Relaxed point defects in Cu13Nb6Ta6O36 (C2/m)

Each is one defect in a periodic cell, named by the atoms that it adds and removes. Nearby atoms may have rearranged, and its site needn't be the most stable one. Unless it was free, the lattice is the bulk crystal's, which may come from another functional.

One O vacancy (Cu13Nb6O35Ta6, net moment 0.9 μB), relaxed in r2SCAN:
60
Lattice="0 8.5926 0 8.3378 -12.889 -0.0049 0.0274 0 -11.7066" pbc="T T T"
Cu 8.35 -11.486 -11.704
Cu 8.35 -5.699 -11.704
Cu 8.111 -8.593 -11.359
O 2.965 -2.94 -11.228
O 2.965 2.94 -11.228
O 3.297 0 -11.004
Cu 6.03 -4.296 -10.82
Ta 5.568 0 -10.687
O 0.898 1.387 -10.062
O 0.898 7.206 -10.062
Nb 2.835 -1.74 -9.812
Nb 2.835 1.74 -9.812
O 4.811 -7.158 -9.52
O 4.811 -1.435 -9.52
O 6.845 -4.296 -9.23
Cu 7.662 -8.593 -8.982
Ta 0.231 0 -8.689
O 2.432 0 -8.552
O 2.694 -2.891 -8.34
O 2.694 2.891 -8.34
Cu 5.682 -7.299 -7.871
Cu 5.682 -1.293 -7.871
O 0.173 1.391 -7.322
O 0.173 7.201 -7.322
O 0.389 4.296 -7.173
Ta 2.601 4.296 -6.986
Cu 3.274 0 -6.932
O 4.305 -4.296 -6.385
O 6.408 -7.217 -6.14
O 6.408 -1.376 -6.14
Nb 0.015 2.582 -5.891
Nb 0.015 6.011 -5.891
O 1.948 -2.923 -5.585
O 1.948 2.923 -5.585
O 4.037 0 -5.316
Cu 5.085 -4.296 -4.774
Ta 5.748 -8.593 -4.747
O 7.957 -8.593 -4.594
O 8.21 -11.488 -4.436
O 8.21 -5.697 -4.436
Cu 2.756 -2.987 -3.895
Cu 2.756 2.987 -3.895
O 5.678 -7.201 -3.371
O 5.678 -1.392 -3.371
O 5.963 -4.296 -3.166
Ta 8.14 -4.296 -3.083
Cu 0.451 4.296 -2.923
O 1.504 0 -2.466
O 3.56 -2.885 -2.207
O 3.56 2.885 -2.207
Nb 5.572 -6.054 -1.892
Nb 5.572 -2.539 -1.892
O 7.505 -11.489 -1.675
O 7.505 -5.696 -1.675
O 1.026 4.296 -1.161
Ta 2.9 -4.296 -0.96
Cu 2.368 0 -0.896
O 5.111 -4.296 -0.714
O 5.523 -7.231 -0.452
O 5.523 -1.361 -0.452
